Relaxed structures from a DFT study of an O vacancy near the interface of amorphous HfO2 on amorphous InGaZn4O7

They can include metastable forms and reference structures, such as a clean host or a free molecule. Learned potentials proposed many of the starting structures, and made any amorphous part.

A periodic cell (Ga11Hf40In11O156Zn44, charge +2), relaxed in HSE06:
262
Lattice="11 0 0 0 11 0 0 0 26.5684" pbc="T T T"
O 4.395 8.623 0.112
O 2.944 6.499 0.647
O 10.949 7.129 0.561
In 1.486 2.544 0.83
O 6.788 8.957 0.883
O 9.715 9.51 0.892
Zn 0.165 10.804 1.002
Zn 7.311 7.092 1.072
O 6.129 5.553 1.335
Zn 2.801 8.409 1.288
Zn 5.829 1.827 1.452
O 1.302 4.501 1.476
In 7.97 10.531 1.512
O 5.136 10.997 1.475
O 1.809 9.959 1.613
O 10.858 1.604 1.948
Zn 4.369 6.032 1.961
Zn 3.3 0.085 2.152
O 7.753 1.462 2.188
Zn 10.217 7.989 2.175
Zn 5.529 9.222 2.401
O 2.597 1.889 2.491
O 8.873 4.12 2.478
Ga 9.265 2.353 2.6
O 5.362 3.229 2.714
Zn 6.885 4.36 2.669
O 8.474 7.209 2.812
O 4.251 7.877 2.821
Zn 1.539 5.215 3.21
O 7.058 9.96 3.533
Zn 0.907 1.904 3.677
O 3.455 5.525 3.712
O 0.173 6.545 3.661
In 3.678 3.176 3.823
In 9.179 5.579 3.915
O 10.253 9.174 3.977
O 3.956 10.533 3.985
Zn 8.22 8.606 4.28
Zn 5.754 0.145 4.448
O 9.841 1.926 4.36
O 1.663 3.568 4.438
Ga 3.713 7.263 4.471
O 7.225 4.783 4.601
Zn 10.123 0.001 4.724
Ga 0.406 7.957 4.828
O 2.211 8.395 4.89
O 1.212 0.465 5.109
O 4.946 1.966 5.095
Ga 2.658 10.194 5.164
Zn 6.285 3.29 5.431
O 9.894 5.044 5.816
Zn 9.334 3.086 5.883
Zn 6.514 6.016 5.944
O 4.888 7.282 5.894
O 7.825 7.542 5.905
Zn 0.926 4.538 5.979
O 9.066 10.615 6.26
O 6.143 10.677 6.358
O 10.892 7.87 6.58
Zn 6.25 8.723 6.609
Ga 1.229 1.453 6.726
O 7.67 2.431 6.733
O 2.098 5.816 6.72
Zn 4.423 1.142 6.784
O 5.407 4.55 6.83
O 0.065 2.894 6.879
O 3.213 10.493 6.901
Ga 7.671 0.539 6.986
Zn 3.956 5.786 7.179
In 9.266 6.643 7.304
O 2.736 2.226 7.376
Zn 10.201 9.582 7.433
O 0.477 0.13 7.808
Zn 1.465 7.162 7.885
O 7.704 5.419 8.094
O 5.292 1.867 8.426
In 6.531 3.591 8.391
Zn 10.775 3.785 8.542
O 6.463 8.248 8.485
Ga 2.494 10.236 8.573
O 10.683 5.651 8.721
O 7.725 0.224 8.789
O 9.416 8.382 8.804
O 3.575 6.787 8.916
O 1.441 8.785 8.9
Zn 3.394 2.144 9.158
Ga 0.271 0.855 9.501
Zn 4.705 8.311 9.454
Zn 5.746 0.394 9.565
O 4.14 10.139 9.607
In 6.785 6.38 9.691
O 2.079 0.648 9.81
O 10.562 2.471 9.841
In 7.753 9.31 9.875
O 5.368 4.799 9.995
O 7.356 3.098 10.4
In 10.93 8.89 10.421
O 10.143 10.809 10.426
Zn 8.208 1.33 10.466
Ga 10.28 5.904 10.504
In 3.513 5.606 10.593
O 4.056 2.066 10.949
O 8.455 6.092 10.945
O 5.994 7.858 10.935
O 0.52 7.065 11.14
O 6.877 10.917 11.104
Zn 5.577 3.268 11.383
O 8.942 8.826 11.557
In 3.359 10.908 11.553
Zn 8.397 4.227 11.669
O 10.424 4.505 11.707
Zn 10.713 2.591 11.834
O 2.405 4.504 11.878
O 1.596 9.746 11.904
O 9.037 1.564 12.321
O 3.703 6.873 12.252
Zn 2.041 7.922 12.266
Zn 9.394 10.606 12.293
Zn 2.741 2.616 12.364
Zn 8.295 7.365 12.635
O 4.723 9.717 12.63
Ga 5.172 7.929 12.694
O 1.012 1.782 12.943
Zn 6.377 10.768 12.982
O 5.128 3.984 13.151
Zn 0.292 5.535 13.181
O 3.714 0.946 13.398
O 6.563 6.985 13.486
O 8.155 4.069 13.576
Zn 3.408 5.076 13.602
Zn 1.042 10.83 13.709
O 6.517 1.606 13.786
O 1.359 7.07 13.833
Ga 8.249 2.249 13.922
O 9.589 6.6 13.916
O 10.211 9.941 13.896
Zn 6.46 5.038 14.024
O 7.204 9.557 14.276
O 2.91 3.195 14.352
Zn 10.734 8.114 14.436
Zn 4.065 10.249 14.636
Hf 4.778 2.238 14.667
O 10.866 4.205 14.651
O 4.538 8.184 14.741
O 2.185 9.666 14.864
Hf 1.108 2.656 14.975
O 9.316 1.494 15.208
Hf 9.25 5.208 15.434
O 3.094 5.724 15.437
Hf 8.749 10.299 15.401
Hf 2.589 7.681 15.462
O 1.008 0.813 15.572
Hf 6.522 7.816 15.578
O 7.267 5.857 15.654
O 4.739 0.672 15.993
O 5.078 3.752 16.027
O 8.498 8.305 16.116
O 8.162 3.701 16.24
O 0.668 7.908 16.212
O 7.502 0.45 16.514
O 10.268 9.96 16.628
O 1.798 3.288 16.782
Hf 1.321 10.262 16.884
O 5.382 6.577 17.022
O 5.886 9.102 17.024
Hf 3.35 4.608 17.125
O 9.819 6.001 17.177
O 2.919 8.786 17.19
Hf 8.691 2.019 17.274
Hf 6.572 4.693 17.403
Hf 10.123 8.014 17.519
Hf 5.829 0.073 17.658
O 1.937 0.702 18.072
O 10.213 3.483 18.071
Hf 4.475 7.925 18.204
O 10.16 1.006 18.286
O 2.956 6.228 18.286
O 7.229 2.887 18.363
Hf 0.889 2.298 18.508
O 4.856 4.256 18.488
O 0.332 9.402 18.666
O 7.658 5.802 18.752
O 8.739 8.67 18.917
O 7.524 0.345 18.958
O 4.741 9.877 18.97
O 5.081 1.48 19.202
O 2.305 3.804 19.175
Hf 9.521 5.066 19.207
O 0.304 6.885 19.34
Hf 9.362 10.599 19.575
O 5.627 7.412 19.839
Hf 4.165 3.219 20.085
Hf 1.843 5.68 20.063
Hf 7.193 1.982 20.336
Hf 7.652 7.673 20.285
O 8.632 3.625 20.407
Hf 1.068 8.761 20.392
O 0.619 1.994 20.512
O 2.764 7.559 20.598
O 2.392 10.305 20.565
Hf 4.346 10.966 20.552
O 10.937 4.671 20.726
O 8.977 1.115 20.847
O 8.98 6.393 20.919
O 5.872 3.41 21.105
O 10.868 10.333 21.059
O 3.317 1.663 21.164
O 3.538 4.971 21.182
O 8.337 9.507 21.279
O 6.157 0.497 21.414
Hf 10.008 2.72 21.575
Hf 4.68 7.385 21.672
Hf 1.573 0.712 21.825
O 4.711 9.436 21.885
O 6.71 7.963 22.149
O 10.934 7.978 22.082
O 1.389 5.949 22.312
Hf 10.216 5.879 22.445
O 7.821 2.517 22.659
O 5.711 5.883 22.664
Hf 6.597 10.014 22.691
Hf 9.874 9.856 22.846
O 10.84 1.149 22.948
O 1.712 3.261 22.961
Hf 6.521 4.066 22.959
O 1.621 9.711 22.988
Hf 2.934 4.68 23.133
O 10.283 3.936 23.199
O 8.259 5.483 23.419
O 3.542 7.295 23.356
Hf 1.509 7.703 23.479
O 8.27 10.879 23.539
O 4.603 3.489 23.633
O 2.384 0.998 23.751
O 8.813 8.273 23.8
Hf 7.105 7.066 24.088
O 5.703 0.606 24.231
Hf 0.522 2.479 24.485
O 10.946 6.713 24.499
O 6.028 8.879 24.476
Hf 7.749 1.505 24.619
O 10.779 9.656 24.732
Hf 4.05 1.891 24.848
Zn 9.118 4.141 24.892
O 2.449 5.696 24.856
Hf 1.835 10.445 24.948
O 7.156 3.57 24.952
O 9.526 2.106 25.102
O 5.597 6.127 25.271
O 2.143 8.431 25.292
Hf 3.912 7.17 25.44
O 2.381 2.919 25.575
Hf 9.837 8.091 25.638
O 3.641 0.028 25.749
O 10.976 4.108 25.748
O 8.193 6.968 25.909
O 0.829 0.881 26.024
Hf 5.547 10.196 26.009
Zn 5.884 4.405 26.235
O 7.284 0.345 26.252
O 5.066 2.628 26.405
Hf 1.074 5.651 26.389

A periodic cell (Ga11Hf40In11O156Zn44, charge +1, net moment 1 μB), relaxed in HSE06:
262
Lattice="11 0 0 0 11 0 0 0 26.5684" pbc="T T T"
O 4.397 8.615 0.105
O 2.943 6.493 0.649
O 10.946 7.125 0.561
In 1.475 2.545 0.833
O 6.78 8.956 0.894
O 9.711 9.505 0.898
Zn 0.155 10.805 1.009
Zn 7.312 7.093 1.084
O 6.129 5.551 1.335
Zn 2.816 8.403 1.308
Zn 5.822 1.827 1.462
O 1.293 4.503 1.476
In 7.967 10.527 1.526
O 5.135 10.995 1.469
O 1.817 9.963 1.571
O 10.845 1.605 1.954
Zn 4.37 6.024 1.969
Zn 3.296 0.09 2.146
O 7.748 1.464 2.19
Zn 10.22 7.983 2.186
Zn 5.522 9.226 2.422
O 2.591 1.89 2.488
O 8.862 4.125 2.489
Ga 9.255 2.359 2.623
O 5.342 3.239 2.701
Zn 6.871 4.362 2.686
O 8.467 7.218 2.811
O 4.243 7.873 2.824
Zn 1.526 5.221 3.212
O 7.053 9.967 3.538
Zn 0.899 1.91 3.68
O 3.448 5.521 3.702
O 0.163 6.559 3.653
In 3.67 3.18 3.833
In 9.156 5.592 3.929
O 10.255 9.182 3.975
O 3.955 10.538 3.974
Zn 8.226 8.622 4.295
O 9.835 1.936 4.379
O 1.652 3.575 4.428
Zn 5.746 0.156 4.462
Ga 3.701 7.251 4.483
O 7.208 4.793 4.61
Zn 10.126 0.006 4.738
Ga 0.407 7.96 4.838
O 2.209 8.41 4.865
O 1.209 0.469 5.099
O 4.943 1.972 5.095
Ga 2.661 10.203 5.164
Zn 6.281 3.296 5.45
O 9.889 5.058 5.812
Zn 9.337 3.102 5.925
O 4.897 7.284 5.881
O 7.835 7.548 5.898
Zn 0.922 4.564 5.972
Zn 6.529 6.011 6.003
O 9.049 10.606 6.253
O 6.134 10.688 6.361
O 2.099 5.883 6.622
O 10.893 7.89 6.584
Zn 6.232 8.726 6.596
Ga 1.223 1.471 6.715
O 7.661 2.434 6.743
Zn 4.405 1.175 6.806
O 5.379 4.537 6.829
O 0.08 2.93 6.885
O 3.217 10.499 6.896
Ga 7.666 0.54 6.989
Zn 3.937 5.78 7.189
O 2.735 2.237 7.341
In 9.274 6.659 7.311
Zn 10.205 9.595 7.441
O 0.445 0.165 7.789
Zn 1.517 7.177 7.901
O 7.664 5.45 8.043
In 6.502 3.607 8.408
O 5.246 1.899 8.461
O 6.438 8.25 8.46
Zn 10.951 3.822 8.583
Ga 2.519 10.257 8.579
O 10.692 5.683 8.714
O 7.702 0.228 8.792
O 9.396 8.4 8.806
O 3.528 6.824 8.873
O 1.421 8.833 8.886
Zn 3.336 2.318 9.174
Zn 4.679 8.288 9.447
Ga 0.287 0.869 9.491
Zn 5.726 0.404 9.554
O 4.147 10.135 9.619
In 6.755 6.389 9.673
O 2.099 0.68 9.784
O 10.609 2.493 9.842
In 7.715 9.305 9.885
O 5.353 4.829 9.998
O 7.344 3.106 10.406
In 10.917 8.903 10.408
O 10.157 10.832 10.425
Zn 8.187 1.335 10.466
In 3.321 5.457 10.488
Ga 10.271 5.92 10.5
O 8.441 6.107 10.919
O 6.065 7.935 10.908
O 4 2.129 10.99
O 0.521 7.081 11.124
O 6.856 10.94 11.105
Zn 5.551 3.312 11.372
In 3.361 10.941 11.545
O 8.944 8.849 11.557
Zn 8.399 4.239 11.652
O 10.403 4.508 11.684
Zn 10.727 2.598 11.827
O 1.609 9.764 11.911
O 2.253 4.582 12.133
O 3.725 6.855 12.094
Zn 2.089 7.921 12.197
O 9.046 1.572 12.308
Zn 9.415 10.621 12.286
Zn 2.721 2.652 12.413
Zn 8.294 7.367 12.61
Ga 5.165 7.911 12.609
O 4.706 9.7 12.624
O 1.006 1.785 12.973
Zn 6.364 10.757 12.973
Zn 0.54 5.429 13.087
O 5.131 3.984 13.172
O 3.74 0.938 13.411
O 6.543 6.99 13.456
O 8.168 4.075 13.57
Zn 3.468 5.082 13.648
Zn 1.05 10.832 13.709
O 6.533 1.594 13.794
O 1.399 7.107 13.798
Ga 8.255 2.252 13.899
O 9.575 6.62 13.895
O 10.214 9.947 13.899
Zn 6.475 5.047 14.007
O 7.184 9.559 14.287
O 2.941 3.159 14.42
Zn 10.752 8.095 14.362
O 10.91 4.227 14.63
Zn 4.074 10.241 14.62
Hf 4.799 2.221 14.685
O 4.519 8.168 14.738
O 2.192 9.701 14.894
Hf 1.121 2.66 14.999
O 9.311 1.502 15.197
Hf 9.278 5.228 15.37
Hf 2.581 7.69 15.44
Hf 8.747 10.298 15.395
O 3.094 5.73 15.46
Hf 6.511 7.817 15.548
O 0.979 0.826 15.604
O 7.273 5.867 15.633
O 4.755 0.663 16.008
O 5.1 3.752 16.04
O 8.48 8.316 16.119
O 8.187 3.727 16.236
O 0.651 7.928 16.18
O 7.524 0.445 16.54
O 10.248 9.972 16.642
O 1.805 3.293 16.813
Hf 1.31 10.253 16.88
O 5.39 6.556 17.023
O 5.876 9.088 17.014
Hf 3.369 4.603 17.136
O 9.824 6 17.144
Hf 8.718 2.041 17.243
O 2.906 8.757 17.199
Hf 6.591 4.693 17.385
Hf 10.104 8.01 17.484
Hf 5.84 0.055 17.665
O 1.936 0.681 18.087
O 10.233 3.484 18.068
Hf 4.476 7.912 18.191
O 10.15 1.009 18.3
O 7.237 2.854 18.342
O 2.971 6.207 18.317
Hf 0.896 2.283 18.517
O 4.876 4.242 18.498
O 0.33 9.371 18.658
O 7.678 5.799 18.753
O 8.746 8.646 18.922
O 7.499 0.286 18.995
O 4.738 9.861 18.971
O 5.085 1.468 19.21
O 2.315 3.783 19.204
Hf 9.548 5.071 19.194
O 0.297 6.839 19.34
Hf 9.355 10.584 19.569
O 5.625 7.395 19.836
Hf 4.176 3.206 20.089
Hf 1.847 5.66 20.076
Hf 7.197 1.964 20.32
Hf 7.654 7.647 20.279
O 8.641 3.61 20.387
Hf 1.064 8.746 20.384
O 0.618 1.979 20.521
O 2.751 7.544 20.622
O 2.392 10.285 20.575
Hf 4.349 10.949 20.556
O 10.938 4.651 20.736
O 8.974 1.098 20.848
O 8.981 6.373 20.929
O 5.885 3.391 21.11
O 10.867 10.317 21.054
O 3.32 1.645 21.17
O 3.555 4.966 21.195
O 8.339 9.489 21.285
O 6.154 0.49 21.425
Hf 10 2.71 21.573
Hf 4.683 7.362 21.67
Hf 1.573 0.699 21.829
O 4.718 9.416 21.883
O 6.712 7.944 22.146
O 10.941 7.962 22.078
O 1.392 5.927 22.321
Hf 10.22 5.864 22.45
O 7.843 2.513 22.664
O 5.722 5.866 22.666
Hf 6.609 9.996 22.682
Hf 9.881 9.845 22.846
O 10.84 1.133 22.951
O 1.721 3.246 22.962
Hf 6.529 4.049 22.963
O 1.609 9.704 23
Hf 2.941 4.665 23.141
O 10.29 3.92 23.201
O 8.267 5.469 23.432
O 3.551 7.28 23.36
Hf 1.519 7.691 23.472
O 8.275 10.867 23.538
O 4.609 3.473 23.634
O 2.377 0.985 23.76
O 8.821 8.259 23.797
Hf 7.109 7.056 24.089
O 5.709 0.604 24.241
Hf 0.526 2.466 24.484
O 10.953 6.708 24.5
O 6.044 8.874 24.474
Hf 7.755 1.489 24.623
O 10.772 9.657 24.743
Hf 4.053 1.878 24.853
Zn 9.122 4.125 24.894
O 2.454 5.681 24.861
O 7.158 3.554 24.958
Hf 1.831 10.433 24.963
O 9.531 2.095 25.107
O 5.598 6.117 25.27
O 2.142 8.416 25.287
Hf 3.911 7.157 25.446
O 2.383 2.908 25.578
Hf 9.838 8.087 25.642
O 3.645 0.016 25.747
O 10.981 4.101 25.748
O 8.189 6.973 25.914
O 0.827 0.878 26.029
Hf 5.554 10.187 26.013
Zn 5.889 4.398 26.243
O 7.297 0.329 26.254
O 5.067 2.622 26.407
Hf 1.073 5.649 26.389

A periodic cell (Ga11Hf40In11O156Zn44), relaxed in HSE06:
262
Lattice="11 0 0 0 11 0 0 0 26.5684" pbc="T T T"
O 4.402 8.599 0.138
O 10.951 7.105 0.544
O 2.95 6.479 0.66
In 1.475 2.503 0.849
O 6.785 8.959 0.915
O 9.723 9.489 0.882
Zn 7.354 7.092 1.106
Zn 0.168 10.777 1.06
O 6.176 5.536 1.31
Zn 5.915 1.775 1.421
Zn 2.867 8.365 1.433
O 1.285 4.464 1.465
O 1.874 9.961 1.493
O 5.163 10.966 1.509
In 7.994 10.498 1.572
O 10.883 1.569 2.04
Zn 4.433 6.028 1.961
Zn 3.327 0.068 2.167
Zn 10.177 7.918 2.176
O 7.844 1.416 2.297
O 2.642 1.875 2.47
Zn 5.543 9.156 2.49
O 5.436 3.207 2.602
O 8.924 4.112 2.67
Zn 6.944 4.361 2.682
Ga 9.321 2.351 2.781
O 8.444 7.233 2.784
O 4.253 7.807 2.895
Zn 1.481 5.159 3.21
O 3.465 5.414 3.585
O 7.039 9.949 3.584
Zn 1.006 1.852 3.726
In 3.76 3.21 3.731
O 0.131 6.515 3.653
O 10.255 9.184 3.931
O 3.978 10.599 4.026
In 9.085 5.69 4.107
Zn 5.775 0.211 4.431
O 1.75 3.529 4.443
Zn 8.234 8.678 4.418
O 9.973 1.9 4.531
O 2.175 8.398 4.549
O 7.134 4.88 4.6
Ga 3.572 7.061 4.564
Zn 10.136 10.96 4.746
Ga 0.404 7.961 4.773
O 1.268 0.327 5.109
O 5.032 2.087 5.057
Ga 2.722 10.059 5.181
Zn 6.405 3.367 5.476
O 8.314 7.199 5.669
O 4.957 7.281 5.822
Zn 1.089 4.681 5.937
O 10.069 4.962 5.86
Zn 9.593 3.074 6.149
Zn 6.633 6.156 6.056
O 8.868 10.428 6.11
O 2.366 6.148 6.161
O 5.969 10.85 6.421
O 0.079 7.953 6.58
Ga 1.187 1.372 6.666
Zn 4.66 1.362 6.799
O 7.771 2.428 6.753
O 5.418 4.539 6.851
Zn 5.273 8.979 6.863
O 3.259 9.5 6.892
Ga 7.655 0.515 6.95
O 0.525 3.038 6.991
Zn 4.044 5.827 7.151
In 9.498 6.549 7.334
O 2.845 1.12 7.412
Zn 10.15 9.587 7.363
Zn 1.931 7.697 7.553
O 0.07 0.334 7.7
O 7.662 5.546 7.998
In 6.554 3.697 8.437
O 6.226 8.315 8.43
O 5.16 2.099 8.543
Ga 2.663 10.477 8.498
O 10.763 5.558 8.727
O 3.445 6.873 8.715
O 9.341 8.404 8.73
O 7.636 0.273 8.757
Zn 0.832 3.896 8.837
O 1.429 9.13 8.861
Zn 3.205 2.491 9.278
Ga 0.233 0.956 9.435
Zn 5.689 0.576 9.618
In 6.757 6.496 9.614
O 4.173 10.239 9.637
Zn 4.519 8.279 9.713
O 2.035 0.813 9.832
O 10.684 2.629 9.815
In 7.645 9.372 9.827
O 5.343 4.942 10.007
In 3.208 5.411 10.278
In 10.857 8.963 10.261
Zn 8.231 1.374 10.438
O 7.351 3.153 10.412
O 10.087 10.918 10.367
Ga 10.306 5.914 10.451
O 8.461 6.114 10.861
O 6.238 8.036 10.933
O 6.869 0.037 11.097
O 4.041 2.142 11.061
O 0.481 7.176 11.053
Zn 5.546 3.403 11.359
In 3.319 0.022 11.55
O 3.736 7.271 11.489
O 8.944 8.907 11.484
Zn 8.452 4.279 11.629
O 10.471 4.576 11.725
Zn 10.758 2.634 11.767
O 1.58 9.89 11.969
Zn 2.039 8.008 12.059
O 2.418 4.74 12.183
Zn 9.447 10.65 12.24
O 9.076 1.62 12.297
Zn 2.733 2.737 12.415
Zn 8.268 7.408 12.507
Ga 5.144 7.975 12.551
O 4.719 9.776 12.604
Zn 6.383 10.8 12.947
O 1.022 1.889 12.982
Zn 0.628 5.464 13.067
O 5.158 3.997 13.203
O 6.502 7.007 13.402
O 3.734 0.965 13.463
O 8.201 4.112 13.554
O 1.448 7.173 13.707
Zn 1.052 10.877 13.706
O 6.56 1.612 13.827
Zn 3.509 4.991 13.808
Ga 8.277 2.286 13.871
O 9.52 6.694 13.877
O 10.197 9.988 13.882
Zn 6.511 5.086 13.967
Zn 10.755 8.127 14.275
O 7.161 9.576 14.279
O 2.94 3.165 14.447
O 10.946 4.31 14.64
O 4.483 8.133 14.63
Zn 4.07 10.264 14.583
Hf 4.815 2.216 14.701
O 2.2 9.746 14.923
Hf 1.101 2.694 15.004
O 9.318 1.545 15.19
Hf 9.281 5.281 15.335
Hf 2.557 7.718 15.402
Hf 8.735 10.318 15.375
O 3.048 5.754 15.518
Hf 6.498 7.839 15.5
O 0.957 0.853 15.595
O 7.263 5.899 15.608
O 4.767 0.676 16.026
O 5.07 3.77 16.058
O 0.618 7.93 16.111
O 8.448 8.352 16.12
O 8.196 3.775 16.231
O 7.541 0.458 16.551
O 10.242 9.993 16.619
O 1.8 3.302 16.827
Hf 1.302 10.272 16.866
O 5.382 6.561 17.01
O 5.827 9.098 16.959
O 9.813 6.027 17.132
Hf 8.734 2.076 17.217
Hf 3.362 4.608 17.188
O 2.886 8.731 17.189
Hf 6.589 4.707 17.369
Hf 10.084 8.035 17.447
Hf 5.846 0.053 17.665
O 1.931 0.691 18.077
O 10.239 3.501 18.061
Hf 4.47 7.907 18.18
O 10.14 1.023 18.299
O 7.234 2.837 18.318
O 2.994 6.214 18.374
Hf 0.891 2.289 18.523
O 4.889 4.243 18.521
O 0.325 9.369 18.63
O 7.673 5.788 18.744
O 8.748 8.64 18.92
O 7.48 0.252 19.015
O 4.739 9.855 18.963
O 5.083 1.464 19.212
O 2.324 3.785 19.209
Hf 9.544 5.084 19.192
O 0.312 6.841 19.354
Hf 9.348 10.585 19.566
O 5.629 7.412 19.837
Hf 4.183 3.204 20.106
Hf 1.843 5.656 20.113
Hf 7.196 1.957 20.306
Hf 7.657 7.669 20.301
O 8.641 3.604 20.371
Hf 1.054 8.739 20.365
O 0.622 1.978 20.525
O 2.388 10.282 20.561
Hf 4.347 10.941 20.553
O 10.934 4.65 20.733
O 2.733 7.548 20.671
O 8.97 1.095 20.844
O 8.977 6.377 20.931
O 10.868 10.312 21.046
O 5.895 3.379 21.115
O 3.324 1.634 21.182
O 3.566 4.961 21.205
O 8.347 9.49 21.286
O 6.149 0.493 21.429
Hf 9.996 2.71 21.574
Hf 4.689 7.362 21.674
Hf 1.573 0.684 21.837
O 4.704 9.421 21.897
O 10.951 7.962 22.065
O 6.704 7.967 22.165
O 1.396 5.91 22.326
Hf 10.22 5.87 22.464
O 5.75 5.862 22.641
O 7.86 2.514 22.671
Hf 6.585 10.022 22.72
Hf 9.88 9.838 22.844
O 10.839 1.135 22.942
O 1.743 3.246 22.981
Hf 6.545 4.046 22.969
O 1.62 9.71 23.006
O 10.299 3.919 23.194
Hf 2.962 4.667 23.157
O 8.278 5.469 23.438
O 3.565 7.24 23.365
Hf 1.54 7.694 23.45
O 4.626 3.465 23.636
O 8.279 10.861 23.558
O 2.355 0.976 23.782
O 8.835 8.248 23.784
Hf 7.109 7.058 24.096
O 5.733 0.574 24.233
Hf 0.544 2.451 24.487
O 10.968 6.711 24.476
O 6.051 8.87 24.503
Hf 7.761 1.486 24.648
O 10.779 9.655 24.738
Hf 4.059 1.866 24.855
Zn 9.141 4.116 24.889
O 2.469 5.657 24.879
O 7.181 3.555 24.962
Hf 1.836 10.419 24.997
O 9.544 2.082 25.104
O 5.595 6.103 25.252
O 2.159 8.402 25.265
Hf 3.908 7.15 25.472
O 2.401 2.883 25.598
Hf 9.853 8.081 25.637
O 3.668 0.004 25.745
O 10.992 4.093 25.73
O 8.192 6.986 25.907
O 0.82 0.868 26.054
Hf 5.563 10.168 26.062
O 7.285 0.374 26.316
Zn 5.905 4.385 26.254
O 5.11 2.585 26.374
Hf 1.089 5.628 26.401
